Relaxed structures: P-6m2 NbN(10-10) on P21/m Zn3Mo2O9(001)

13 cells of NbN(10-10) on 2 of Zn3Mo2O9(001), with [1-212] along [1-10]; the film is strained by +2.9% and −3.3% in the plane and +0.0% along its normal. The learned potential PET-MAD placed the film on the substrate, for up to three pairs of terminations. DFT then relaxed up to 6 Å on each side of the interface, with the rest of the substrate held and the rest of the film rigid, and the same atoms of each slab alone.

The interface (24 Mo, 65 N, 65 Nb, 108 O and 36 Zn atoms), relaxed in r2SCAN+rVV10:
298
Lattice="7.0909 7.7214 0 -7.0909 7.7214 0 0 0 48" pbc="T T F"
O -1.775 3.381 7.292
O -1.775 11.102 7.292
Zn -3.547 3.959 7.449
Zn -0.001 3.959 7.45
Zn 3.543 3.959 7.449
O 1.771 4.559 7.368
Zn -0.001 11.681 7.45
O 1.771 12.28 7.368
O -1.779 7.882 8.418
O 5.312 7.882 8.418
Zn -1.775 2.074 8.722
O 0.332 2.291 8.722
Zn -1.775 9.796 8.722
O -3.879 10.012 8.723
O 0.332 10.013 8.722
O 3.212 10.012 8.723
O -3.216 5.458 8.934
O -0.333 5.463 8.928
O 3.875 5.458 8.934
O -0.333 13.184 8.928
Zn 1.77 5.648 8.97
Zn 1.77 13.369 8.97
O -5.319 7.57 9.125
O 1.772 7.57 9.125
Mo -1.776 6.405 9.361
Mo 5.315 6.405 9.361
Mo -5.319 9.286 9.463
Mo 1.772 9.286 9.463
O -1.774 2.199 10.689
O -1.774 9.92 10.689
O 1.773 5.049 10.85
O 1.773 12.77 10.85
O -1.774 6.799 11.072
O 5.317 6.798 11.072
O -5.32 9.523 11.198
O 1.771 9.523 11.198
Mo -1.773 2.426 12.424
Mo -1.773 10.147 12.424
Mo 1.773 5.428 12.56
Mo 1.773 13.149 12.56
O -1.773 4.16 12.717
O -1.773 11.881 12.717
Zn -1.773 6.088 12.891
Zn 5.318 6.088 12.891
O -3.886 6.386 13.001
O 0.34 6.386 13.001
O 3.205 6.386 13.001
O 0.34 14.108 13.001
Zn 1.773 1.994 13.126
Zn 1.773 9.715 13.126
O -0.341 1.674 13.166
O -3.205 9.396 13.166
O -0.341 9.396 13.166
O 3.886 9.396 13.166
O 1.773 3.917 13.469
O 1.773 11.638 13.469
Zn 0 0.067 14.647
O -1.773 7.024 14.601
O 5.318 7.024 14.601
Zn -3.545 7.788 14.647
Zn 0 7.788 14.647
Zn 3.545 7.788 14.647
O -5.318 8.552 14.693
O 1.773 8.552 14.693
O -1.773 3.938 15.825
O -1.773 11.659 15.825
O -3.886 6.18 16.129
O 0.341 6.18 16.129
O 3.205 6.18 16.129
O 0.341 13.901 16.129
Zn -1.773 5.861 16.168
Zn 5.318 5.861 16.168
O -0.34 1.468 16.294
O -3.205 9.19 16.294
O -0.34 9.19 16.294
O 3.886 9.19 16.294
Zn -5.318 9.488 16.403
Zn 1.773 9.488 16.403
O 1.773 3.695 16.577
O 1.773 11.416 16.577
Mo -1.773 2.427 16.734
Mo -1.773 10.148 16.734
Mo 1.773 5.429 16.871
Mo 1.773 13.15 16.871
O -1.773 5.999 18.104
O 5.318 5.999 18.104
O -5.318 8.886 18.261
O 1.773 8.886 18.261
O -1.773 2.796 18.452
O -1.773 10.517 18.452
O 1.773 5.683 18.608
O 1.773 13.404 18.608
Mo -1.773 6.253 19.842
Mo 5.318 6.253 19.842
Mo -5.318 9.255 19.979
Mo 1.773 9.255 19.979
O -1.773 7.987 20.136
O 5.318 7.987 20.136
Zn -1.773 2.194 20.31
Zn -1.773 9.915 20.31
O 0.34 2.492 20.419
O -3.886 10.214 20.419
O 0.34 10.214 20.419
O 3.205 10.214 20.419
Zn -5.318 5.821 20.545
Zn 1.773 5.821 20.545
O -3.205 5.502 20.584
O -0.341 5.502 20.584
O 3.886 5.502 20.584
O -0.341 13.223 20.584
O -5.318 7.744 20.887
O 1.773 7.744 20.887
O -1.773 3.13 22.02
O -1.773 10.852 22.02
Zn -3.545 3.894 22.066
Zn 0 3.894 22.066
Zn 3.545 3.894 22.066
O 1.773 4.658 22.112
Zn 0 11.615 22.066
O 1.773 12.379 22.112
O -1.773 7.765 23.244
O 5.318 7.765 23.244
O 0.41 9.827 23.287
O 3.258 9.765 23.265
O 0.365 2.239 23.357
O -5.138 7.545 23.531
Zn -1.74 1.971 23.588
O -3.157 5.254 23.644
Zn -1.718 9.701 23.637
O -0.328 5.317 23.728
O 3.846 5.301 23.668
O -3.795 10.078 23.696
O -0.337 13.031 23.813
Zn 1.749 13.365 23.76
Zn 1.753 5.54 23.91
Mo 5.268 6.254 24.132
Mo -5.296 9.192 24.083
Mo -1.781 6.24 24.156
Mo 1.83 9.23 24.157
O 1.804 7.466 24.36
O -1.264 10.074 25.534
O -1.755 2.166 25.56
O 1.606 4.515 25.65
O -5.046 5.592 25.657
O 1.931 10.123 25.668
O 5.069 6.705 25.805
O -5.618 9.082 25.785
O -1.877 6.416 25.918
Mo -1.005 10.42 27.246
Mo -1.69 1.85 27.294
Mo -4.611 5.426 27.331
O -3.147 4.311 27.352
Mo 1.634 4.593 27.41
O -1.327 12.182 27.412
Zn -1.411 5.212 27.513
Zn 4.959 6.244 27.644
O 6.394 8.146 27.607
O 3.768 8.834 27.637
Zn 2.203 9.978 27.572
Zn -5.756 8.898 27.654
O -0.485 3.25 27.779
O 3.04 5.56 27.843
O 0.366 5.896 27.783
O 0.399 9.352 27.826
O 2.268 2.909 27.931
O -4.886 7.157 27.9
O 1.257 12.047 27.936
O -2.296 9.604 28.064
N 0.776 1.381 29.62
N 1.307 4.449 29.641
N -1.47 5.028 29.629
N -4.108 5.529 29.627
N 4.646 6.762 29.562
N 1.861 7.401 29.637
N 5.144 9.775 29.563
N 2.418 10.317 29.6
N -0.947 7.916 29.718
N -0.392 10.929 29.693
N 0.187 13.87 29.671
N -3.044 11.557 29.769
N -3.708 8.558 29.923
Nb 2.428 2.688 30.109
Nb -0.323 3.22 30.18
Nb 2.951 5.614 30.217
Nb 0.217 6.219 30.167
Nb -5.248 7.252 30.152
Nb 6.248 7.947 30.244
Nb 3.48 8.536 30.178
Nb 0.726 9.12 30.172
Nb 1.281 12.08 30.215
Nb -3.057 3.789 30.256
Nb -1.992 9.73 30.275
Nb -1.412 12.678 30.283
Nb -2.504 6.77 30.35
N 1.06 2.913 31.945
N -1.664 3.489 31.956
N 4.318 5.312 32.007
N 1.597 5.885 31.968
N -1.127 6.453 32.011
N -3.851 7.004 32.043
N -6.559 7.655 31.98
N 4.876 8.256 31.95
N 2.138 8.843 31.962
N -0.588 9.428 31.995
N -3.299 10.051 32.049
N 2.677 11.789 31.981
N -0.041 12.395 32.003
Nb -0.578 1.722 32.812
Nb 2.688 4.103 32.822
Nb -0.033 4.68 32.811
Nb -2.767 5.254 32.842
Nb 3.232 7.074 32.813
Nb 0.508 7.655 32.821
Nb -4.939 8.84 32.834
Nb 3.778 10.022 32.812
Nb 1.048 10.611 32.819
Nb -1.676 11.223 32.849
Nb 1.594 13.574 32.828
Nb -1.127 14.201 32.831
Nb -2.216 8.24 32.855
N 0.782 1.418 34.538
N 1.327 4.387 34.538
N -1.4 4.981 34.538
N -4.128 5.575 34.538
N 4.6 6.763 34.538
N 1.872 7.357 34.538
N -0.855 7.951 34.538
N -3.582 8.545 34.538
N 5.145 9.733 34.538
N 2.418 10.327 34.538
N -0.309 10.921 34.538
N -3.037 11.515 34.538
N 0.236 13.891 34.538
Nb -0.31 3.199 35.385
Nb -3.037 3.793 35.385
Nb 2.963 5.575 35.385
Nb 0.235 6.169 35.385
Nb -2.492 6.763 35.385
Nb -5.219 7.356 35.385
Nb 6.235 7.95 35.385
Nb 3.508 8.544 35.385
Nb 0.781 9.138 35.385
Nb -1.947 9.732 35.385
Nb -4.674 10.326 35.385
Nb 1.326 12.108 35.385
Nb -1.401 12.702 35.385
N 1.053 2.909 37.095
N -1.674 3.503 37.095
N 4.326 5.285 37.095
N 1.598 5.879 37.095
N -1.129 6.473 37.095
N -3.856 7.067 37.095
N -6.583 7.661 37.095
N 4.871 8.255 37.095
N 2.144 8.849 37.095
N -0.583 9.443 37.095
N -3.311 10.037 37.095
N 2.689 11.819 37.095
N -0.038 12.413 37.095
Nb -0.584 1.721 37.949
Nb 2.689 4.097 37.949
Nb -0.038 4.691 37.949
Nb -2.765 5.285 37.949
Nb 3.235 7.066 37.949
Nb 0.507 7.66 37.949
Nb -2.22 8.254 37.949
Nb -4.947 8.848 37.949
Nb 3.78 10.036 37.949
Nb 1.053 10.63 37.949
Nb -1.674 11.224 37.949
Nb 1.598 13.6 37.949
Nb -1.129 14.194 37.949
N 0.781 1.425 39.647
N 1.326 4.395 39.647
N -1.401 4.989 39.647
N -4.128 5.583 39.647
N 4.599 6.771 39.647
N 1.872 7.365 39.647
N -0.855 7.959 39.647
N -3.583 8.553 39.647
N 5.145 9.741 39.647
N 2.417 10.335 39.647
N -0.31 10.929 39.647
N -3.037 11.523 39.647
N 0.236 13.899 39.647
Nb -0.309 3.206 40.473
Nb -3.036 3.8 40.473
Nb 2.964 5.582 40.473
Nb 0.237 6.175 40.473
Nb -2.49 6.769 40.473
Nb -5.218 7.363 40.473
Nb 6.237 7.957 40.473
Nb 3.51 8.551 40.473
Nb 0.782 9.145 40.473
Nb -1.945 9.739 40.473
Nb -4.672 10.333 40.473
Nb 1.328 12.115 40.473
Nb -1.4 12.709 40.473

The strained slab of P-6m2 NbN(10-10) alone (65 N and 65 Nb atoms), relaxed in r2SCAN+rVV10:
130
Lattice="7.0909 7.7214 0 -7.0909 7.7214 0 0 0 24" pbc="T T F"
N 0.789 1.389 6.598
N 1.335 4.359 6.598
N -1.393 4.953 6.598
N -4.12 5.547 6.597
N 4.608 6.735 6.598
N 1.88 7.329 6.598
N -0.847 7.923 6.597
N -3.574 8.517 6.597
N 5.153 9.704 6.598
N 2.426 10.298 6.598
N -0.302 10.892 6.598
N -3.029 11.486 6.598
N 0.244 13.862 6.597
Nb -0.302 3.171 7.192
Nb -3.029 3.765 7.192
Nb 2.971 5.547 7.192
Nb 0.244 6.141 7.192
Nb -2.483 6.735 7.192
Nb -5.211 7.329 7.192
Nb 6.244 7.923 7.192
Nb 3.517 8.517 7.192
Nb 0.789 9.111 7.192
Nb -1.938 9.705 7.192
Nb -4.665 10.299 7.192
Nb 1.335 12.081 7.192
Nb -1.392 12.675 7.192
N 1.062 2.875 8.95
N -1.665 3.469 8.95
N 4.335 5.251 8.95
N 1.608 5.845 8.95
N -1.119 6.439 8.95
N -3.847 7.033 8.95
N -6.574 7.627 8.95
N 4.881 8.22 8.95
N 2.153 8.814 8.95
N -0.574 9.408 8.95
N -3.301 10.002 8.95
N 2.699 11.784 8.95
N -0.029 12.378 8.95
Nb -0.574 1.687 9.79
Nb 2.699 4.062 9.79
Nb -0.029 4.656 9.79
Nb -2.756 5.25 9.79
Nb 3.244 7.032 9.79
Nb 0.517 7.626 9.79
Nb -2.21 8.22 9.79
Nb -4.938 8.814 9.79
Nb 3.79 10.002 9.79
Nb 1.062 10.596 9.79
Nb -1.665 11.19 9.79
Nb 1.608 13.566 9.79
Nb -1.12 14.16 9.79
N 0.79 1.393 11.504
N 1.336 4.362 11.504
N -1.391 4.956 11.504
N -4.119 5.55 11.504
N 4.609 6.738 11.504
N 1.881 7.332 11.504
N -0.846 7.926 11.504
N -3.573 8.52 11.504
N 5.154 9.708 11.504
N 2.427 10.302 11.504
N -0.301 10.896 11.504
N -3.028 11.49 11.504
N 0.245 13.866 11.504
Nb -0.301 3.174 12.351
Nb -3.029 3.768 12.351
Nb 2.971 5.55 12.351
Nb 0.244 6.144 12.351
Nb -2.483 6.738 12.351
Nb -5.21 7.331 12.351
Nb 6.244 7.925 12.351
Nb 3.517 8.519 12.351
Nb 0.79 9.113 12.351
Nb -1.938 9.707 12.351
Nb -4.665 10.301 12.351
Nb 1.335 12.083 12.351
Nb -1.392 12.677 12.351
N 1.062 2.884 14.061
N -1.665 3.478 14.061
N 4.335 5.26 14.061
N 1.607 5.854 14.061
N -1.12 6.448 14.061
N -3.847 7.042 14.061
N -6.575 7.636 14.061
N 4.88 8.23 14.061
N 2.153 8.824 14.061
N -0.575 9.418 14.061
N -3.302 10.012 14.061
N 2.698 11.794 14.061
N -0.029 12.388 14.061
Nb -0.575 1.696 14.915
Nb 2.698 4.072 14.915
Nb -0.029 4.666 14.915
Nb -2.757 5.26 14.915
Nb 3.243 7.042 14.915
Nb 0.516 7.636 14.915
Nb -2.211 8.229 14.915
Nb -4.938 8.823 14.915
Nb 3.789 10.011 14.915
Nb 1.062 10.605 14.915
Nb -1.666 11.199 14.915
Nb 1.607 13.575 14.915
Nb -1.12 14.169 14.915
N 0.79 1.4 16.614
N 1.335 4.37 16.614
N -1.392 4.964 16.614
N -4.119 5.558 16.614
N 4.608 6.746 16.614
N 1.881 7.34 16.614
N -0.847 7.934 16.614
N -3.574 8.528 16.614
N 5.153 9.716 16.614
N 2.426 10.31 16.614
N -0.301 10.904 16.614
N -3.028 11.498 16.614
N 0.244 13.874 16.614
Nb -0.3 3.181 17.439
Nb -3.027 3.775 17.439
Nb 2.973 5.556 17.439
Nb 0.246 6.15 17.439
Nb -2.482 6.744 17.439
Nb -5.209 7.338 17.439
Nb 6.246 7.932 17.439
Nb 3.518 8.526 17.439
Nb 0.791 9.12 17.439
Nb -1.936 9.714 17.439
Nb -4.663 10.308 17.439
Nb 1.337 12.09 17.439
Nb -1.391 12.684 17.439

The interface (24 Mo, 65 N, 65 Nb, 108 O and 36 Zn atoms), relaxed in r2SCAN+rVV10:
298
Lattice="7.0909 7.7214 0 -7.0909 7.7214 0 0 0 48" pbc="T T F"
O -1.772 7.924 6.886
O 5.319 7.924 6.886
O 0.253 2.396 7.239
O -3.299 5.528 7.237
O -0.247 5.529 7.24
O 3.792 5.528 7.237
O -3.799 10.116 7.232
O 0.253 10.117 7.239
O 3.292 10.116 7.232
O -0.247 13.25 7.24
Zn -1.775 2.044 7.418
Zn -1.775 9.766 7.418
O -5.32 7.71 7.466
O 1.771 7.71 7.466
Zn -5.32 5.798 7.579
Zn 1.771 5.798 7.579
Mo -1.773 6.35 7.681
Mo 5.317 6.35 7.681
Mo -5.318 9.425 7.873
Mo 1.773 9.425 7.873
O -1.781 2.271 9.31
O 1.778 5.024 9.337
O -1.781 9.992 9.31
O 1.778 12.745 9.337
O -1.776 6.626 9.422
O 5.315 6.626 9.422
O -5.315 9.541 9.633
O 1.776 9.54 9.633
Mo -1.772 2.496 11.039
Mo 1.774 5.426 11.049
Mo -1.772 10.218 11.039
Mo 1.774 13.148 11.049
O -1.766 4.222 11.337
Zn -1.773 6.159 11.317
Zn 5.318 6.159 11.317
O -1.766 11.943 11.337
O -3.886 6.393 11.464
O 0.344 6.393 11.462
O 3.205 6.393 11.464
O 0.344 14.114 11.462
Zn 1.773 1.985 11.581
Zn 1.773 9.707 11.581
O -0.33 1.722 11.726
O -3.213 9.448 11.734
O -0.33 9.443 11.726
O 3.878 9.448 11.734
O 1.773 3.917 11.949
O 1.773 11.638 11.949
Zn 0 0.067 13.127
O -1.773 7.024 13.081
O 5.318 7.024 13.081
Zn -3.545 7.788 13.127
Zn 0 7.788 13.127
Zn 3.545 7.788 13.127
O -5.318 8.552 13.174
O 1.773 8.552 13.174
O -1.773 3.938 14.305
O -1.773 11.659 14.305
Zn -1.773 5.861 14.648
Zn 5.318 5.861 14.648
O -3.886 6.18 14.609
O 0.341 6.18 14.609
O 3.205 6.18 14.609
O 0.341 13.901 14.609
O -0.34 1.468 14.774
O -3.205 9.19 14.774
O -0.34 9.19 14.774
O 3.886 9.19 14.774
Zn -5.318 9.488 14.883
Zn 1.773 9.488 14.883
O 1.773 3.695 15.057
O 1.773 11.416 15.057
Mo -1.773 2.427 15.214
Mo -1.773 10.148 15.214
Mo 1.773 5.429 15.351
Mo 1.773 13.15 15.351
O -1.773 5.999 16.584
O 5.318 5.999 16.584
O -5.318 8.886 16.741
O 1.773 8.886 16.741
O -1.773 2.796 16.932
O -1.773 10.517 16.932
O 1.773 5.683 17.089
O 1.773 13.404 17.089
Mo -1.773 6.253 18.322
Mo 5.318 6.253 18.322
Mo -5.318 9.255 18.459
Mo 1.773 9.255 18.459
O -1.773 7.987 18.616
O 5.318 7.987 18.616
Zn -1.773 2.194 18.79
Zn -1.773 9.915 18.79
O 0.34 2.492 18.899
O -3.886 10.214 18.899
O 0.34 10.214 18.899
O 3.205 10.214 18.899
Zn -5.318 5.821 19.025
Zn 1.773 5.821 19.025
O -3.205 5.502 19.064
O -0.341 5.502 19.064
O 3.886 5.502 19.064
O -0.341 13.223 19.064
O -5.318 7.744 19.368
O 1.773 7.744 19.368
O -1.773 3.13 20.5
Zn -3.545 3.894 20.546
Zn 0 3.894 20.546
Zn 3.545 3.894 20.546
O -1.773 10.852 20.5
Zn 0 11.615 20.546
O 1.773 4.658 20.592
O 1.773 12.379 20.592
O -1.773 7.765 21.724
O 5.318 7.765 21.724
O 0.341 2.286 22.027
O -3.886 10.008 22.027
O 0.341 10.008 22.027
O 3.205 10.008 22.027
Zn -1.773 1.967 22.067
Zn -1.773 9.688 22.067
O -3.205 5.296 22.192
O -0.34 5.296 22.192
O 3.886 5.296 22.192
O -0.34 13.017 22.192
Zn 1.773 5.594 22.302
Zn 1.773 13.316 22.302
O -5.318 7.522 22.476
O 1.773 7.522 22.476
Mo -1.773 6.254 22.633
Mo 5.318 6.254 22.633
Mo -5.318 9.256 22.769
Mo 1.773 9.256 22.769
O -1.768 9.964 23.972
O -1.791 2.035 24.051
O 1.755 4.789 24.086
O 1.758 12.823 24.229
O -1.86 6.647 24.336
O 5.399 6.626 24.346
O -5.359 9.486 24.508
O 1.834 9.562 24.487
Mo -1.757 10.1 25.723
Mo -1.721 2.354 25.772
Mo 1.789 5.294 25.776
O -1.684 4.086 26.005
Mo 1.692 13.034 25.967
O 0.341 6.253 26.129
O 3.224 6.26 26.064
Zn -1.756 6.024 26.167
Zn 5.195 5.984 26.177
O -1.707 11.804 26.173
O -3.194 9.349 26.396
O -0.326 9.299 26.386
Zn 1.742 9.554 26.409
Zn -5.162 9.719 26.413
O -0.296 1.586 26.541
O 0.286 14.029 26.473
O -3.954 6.161 26.558
O 3.957 9.414 26.625
O 1.813 3.869 26.825
O 1.638 11.476 26.751
O -1.741 7.119 27.69
Zn 0.021 7.665 27.733
O 1.794 8.181 27.694
Zn -0.001 0.051 27.811
O 5.228 6.871 27.932
O -5.244 8.601 28.008
Zn -3.533 7.309 28.203
Zn 3.583 8.179 28.219
Nb 5.434 6.425 29.831
Nb -5.412 9.034 29.914
N -0.008 0.007 30.013
N -4.286 7.08 30.11
N 4.314 8.396 30.106
N -0.548 12.499 30.145
N 0.565 2.98 30.17
N 3.811 5.356 30.235
N -3.784 10.125 30.237
N -2.145 3.581 30.289
N 1.136 5.997 30.306
N -1.111 9.484 30.302
N 2.167 11.901 30.297
N -1.614 6.542 30.394
N 1.64 8.946 30.389
Nb -1.058 1.814 30.902
Nb 2.2 4.205 30.89
Nb -0.527 4.803 30.906
Nb -3.259 5.333 30.916
Nb 3.28 10.151 30.917
Nb 0.551 10.678 30.903
Nb -2.181 11.276 30.89
Nb 1.073 13.669 30.902
Nb 2.767 7.163 30.991
Nb 0.013 7.741 30.95
Nb -2.736 8.317 30.99
N 3.556 3.88 32.616
N 0.84 4.453 32.623
N -4.637 5.686 32.616
N 4.657 9.796 32.616
N -0.818 11.028 32.621
N 0.206 1.502 32.676
N -1.894 5.05 32.657
N 4.033 6.88 32.723
N 1.377 7.445 32.676
N -1.354 8.038 32.679
N -4.013 8.601 32.717
N 1.916 10.432 32.658
N -0.188 13.976 32.683
Nb 1.909 2.654 33.451
Nb -0.811 3.259 33.478
Nb -3.535 3.881 33.487
Nb 2.467 5.664 33.495
Nb -0.263 6.243 33.493
Nb -2.988 6.853 33.502
Nb -5.713 7.466 33.462
Nb 5.732 8.012 33.464
Nb 3.009 8.63 33.503
Nb 0.284 9.24 33.493
Nb -2.446 9.817 33.493
Nb 0.832 12.221 33.478
Nb -1.889 12.827 33.451
N 0.011 0.02 35.186
N 0.556 2.99 35.186
N -2.171 3.584 35.186
N 3.829 5.366 35.186
N 1.102 5.96 35.186
N -1.626 6.554 35.186
N -4.353 7.148 35.186
N 4.374 8.335 35.186
N 1.647 8.929 35.186
N -1.08 9.523 35.186
N -3.808 10.117 35.186
N 2.192 11.899 35.186
N -0.535 12.493 35.186
Nb -1.081 1.801 36.033
Nb 2.192 4.177 36.033
Nb -0.536 4.771 36.033
Nb -3.263 5.365 36.033
Nb 5.464 6.553 36.033
Nb 2.737 7.147 36.033
Nb 0.01 7.741 36.033
Nb -2.717 8.335 36.033
Nb -5.445 8.929 36.033
Nb 3.283 10.117 36.033
Nb 0.555 10.711 36.033
Nb -2.172 11.305 36.033
Nb 1.101 13.68 36.033
N 0.282 1.512 37.743
N 3.555 3.888 37.743
N 0.828 4.482 37.743
N -1.9 5.076 37.743
N -4.627 5.67 37.743
N 4.1 6.857 37.743
N 1.373 7.452 37.743
N -1.354 8.045 37.743
N -4.082 8.639 37.743
N 4.646 9.827 37.743
N 1.918 10.421 37.743
N -0.809 11.015 37.743
N -0.263 13.985 37.743
Nb 1.918 2.699 38.597
Nb -0.809 3.293 38.597
Nb -3.536 3.887 38.597
Nb 2.464 5.669 38.597
Nb -0.264 6.263 38.597
Nb -2.991 6.857 38.597
Nb -5.718 7.451 38.597
Nb 5.736 8.045 38.597
Nb 3.009 8.639 38.597
Nb 0.282 9.233 38.597
Nb -2.445 9.827 38.597
Nb 0.827 12.203 38.597
Nb -1.9 12.797 38.597
N 0.01 0.028 40.295
N 0.556 2.998 40.295
N -2.172 3.592 40.295
N 3.828 5.373 40.295
N 1.101 5.968 40.295
N -1.626 6.561 40.295
N -4.354 7.155 40.295
N 4.374 8.343 40.295
N 1.647 8.937 40.295
N -1.081 9.531 40.295
N -3.808 10.125 40.295
N 2.192 11.907 40.295
N -0.535 12.501 40.295
Nb -1.08 1.808 41.121
Nb 2.193 4.184 41.121
Nb -0.534 4.778 41.121
Nb -3.261 5.372 41.121
Nb 5.466 6.56 41.121
Nb 2.739 7.154 41.121
Nb 0.011 7.748 41.121
Nb -2.716 8.342 41.121
Nb -5.443 8.936 41.121
Nb 3.284 10.123 41.121
Nb 0.557 10.718 41.121
Nb -2.17 11.311 41.121
Nb 1.102 13.687 41.121
